Relaxed structures: R-3m AgInO2(01-12) on Fm-3m CsH(100)

2 cells of AgInO2(01-12) on 2 of CsH(100), with [01-1-1] along [001]; the film is strained by −3.6% and −4.1% in the plane and +4.7% along its normal. The learned potential PET-MAD placed the film on the substrate, for up to three pairs of terminations. DFT then relaxed up to 6 Å on each side of the interface, with the rest of the substrate held and the rest of the film rigid, and the same atoms of each slab alone.

The interface (18 Ag, 12 Cs, 12 H, 18 In and 36 O atoms), relaxed in r2SCAN+rVV10:
96
Lattice="4.4652 4.4652 0 -4.4652 4.4652 0 0 0 56" pbc="T T F"
Cs -2.233 6.696 6.706
Cs 2.232 6.696 6.706
H -0.005 4.459 6.771
H -0.005 8.924 6.771
H 2.224 2.231 9.847
H 2.224 6.696 9.847
Cs -4.454 4.474 9.86
Cs 0.012 4.474 9.86
H 0 0 13.026
Cs -2.233 2.233 13.026
Cs 2.233 2.233 13.026
H 0 4.465 13.026
Cs 0 0 16.183
H -2.233 2.233 16.183
H 2.233 2.233 16.183
Cs 0 4.465 16.183
H 0.07 0.103 19.337
Cs 2.27 2.331 19.311
Cs 2.141 6.638 19.336
H -0.124 4.41 19.379
H 2.488 2.685 22.192
Cs 0.241 0.408 22.602
Cs -0.162 4.482 22.93
H 1.772 6.437 23.928
O -0.068 2.325 25.076
O -2.34 4.597 25.076
In -2.135 2.53 25.63
In 0.302 0.502 26.027
Ag 1.267 3.607 26.067
Ag -1.058 5.933 26.063
O 2.682 5.046 26.583
O 0.38 7.348 26.582
O -1.598 3.069 27.841
O 0.679 0.88 28.06
Ag -0.248 4.419 28.648
In 3.107 5.581 28.675
In 0.914 7.773 28.675
Ag 2.027 2.227 28.792
O 3.396 3.597 29.423
O 1.116 5.782 29.421
O -0.859 1.583 30.794
O -3.092 3.815 30.794
Ag 0.495 2.916 31.491
In 3.841 4.034 31.494
Ag -1.738 5.148 31.491
In 1.608 6.266 31.494
O 1.842 4.253 32.194
O -0.39 6.486 32.194
O 4.169 4.379 33.638
O 1.937 6.611 33.638
Ag 1.058 1.247 34.336
Ag -1.175 3.479 34.336
In 2.171 4.597 34.338
In -0.061 6.83 34.338
O 2.406 2.584 35.038
O 0.173 4.816 35.038
O 2.5 4.942 36.483
O 0.267 7.175 36.483
Ag -0.611 1.81 37.18
In 2.735 2.928 37.183
Ag -2.844 4.043 37.18
In 0.502 5.16 37.183
O 0.736 3.147 37.883
O -1.496 5.38 37.883
O 3.063 3.273 39.327
O 0.831 5.505 39.327
Ag -0.048 0.141 40.025
Ag -2.281 2.373 40.025
In 1.066 3.491 40.027
In -1.167 5.724 40.027
O 1.3 1.478 40.727
O -0.933 3.71 40.727
O 1.394 3.836 42.171
O -0.839 6.069 42.171
In 1.629 1.822 42.871
In -0.604 4.054 42.871
Ag 2.748 5.169 42.869
Ag 0.515 7.402 42.869
O -0.37 2.041 43.571
O -2.602 4.274 43.571
O 2.103 2.29 44.935
O -0.129 4.522 44.935
Ag 3.477 3.658 45.619
Ag 1.244 5.89 45.619
In 0.132 2.55 45.701
In -2.1 4.782 45.701
O 0.36 0.545 46.378
O -1.873 2.777 46.378
O 0.567 2.985 47.837
O -1.666 5.218 47.837
Ag 1.978 4.398 48.433
Ag -0.254 6.63 48.433
In 0.724 0.908 48.482
In -1.509 3.14 48.482
O -1.144 1.273 49.283
O -3.377 3.505 49.283

The strained slab of R-3m AgInO2(01-12) alone (18 Ag, 18 In and 36 O atoms), relaxed in r2SCAN+rVV10:
72
Lattice="4.4652 4.4652 0 -4.4652 4.4652 0 0 0 38.4" pbc="T T F"
O -0.076 2.365 7.114
O -2.308 4.598 7.114
In 0.285 0.493 7.901
In -1.948 2.725 7.901
Ag 1.261 3.702 7.973
Ag -0.971 5.935 7.973
O 2.675 5.116 8.547
O 0.443 7.349 8.547
O 0.655 0.863 9.995
O -1.578 3.095 9.995
In 3.118 5.558 10.688
In 0.885 7.791 10.688
Ag 2.005 2.211 10.753
Ag -0.228 4.444 10.753
O 3.372 3.58 11.437
O 1.139 5.812 11.437
O -0.859 1.591 12.81
O -3.091 3.824 12.81
Ag 0.495 2.924 13.508
In 3.842 4.042 13.51
Ag -1.737 5.157 13.508
In 1.609 6.275 13.51
O 1.843 4.261 14.21
O -0.39 6.494 14.21
O 4.17 4.387 15.655
O 1.937 6.62 15.655
Ag 1.059 1.255 16.352
Ag -1.174 3.487 16.352
In 2.172 4.605 16.355
In -0.06 6.838 16.355
O 2.406 2.592 17.055
O 0.174 4.825 17.055
O 2.501 4.95 18.499
O 0.268 7.183 18.499
Ag -0.61 1.818 19.197
In 2.736 2.936 19.199
Ag -2.843 4.051 19.197
In 0.503 5.169 19.199
O 0.737 3.155 19.899
O -1.496 5.388 19.899
O 3.064 3.281 21.344
O 0.831 5.514 21.344
Ag -0.047 0.149 22.041
Ag -2.28 2.382 22.041
In 1.066 3.499 22.044
In -1.166 5.732 22.044
O 1.3 1.486 22.744
O -0.932 3.719 22.744
O 1.395 3.845 24.188
O -0.838 6.077 24.188
In 1.63 1.83 24.888
In -0.603 4.063 24.888
Ag 2.749 5.178 24.886
Ag 0.516 7.41 24.886
O -0.369 2.05 25.588
O -2.601 4.282 25.588
O 2.104 2.298 26.952
O -0.128 4.531 26.952
Ag 3.478 3.666 27.636
Ag 1.245 5.899 27.636
In 0.133 2.558 27.718
In -2.099 4.791 27.718
O 0.361 0.553 28.395
O -1.872 2.785 28.395
O 0.567 2.994 29.854
O -1.665 5.226 29.854
Ag 1.979 4.406 30.45
Ag -0.254 6.639 30.45
In 0.724 0.916 30.498
In -1.508 3.149 30.498
O -1.143 1.281 31.299
O -3.376 3.514 31.299
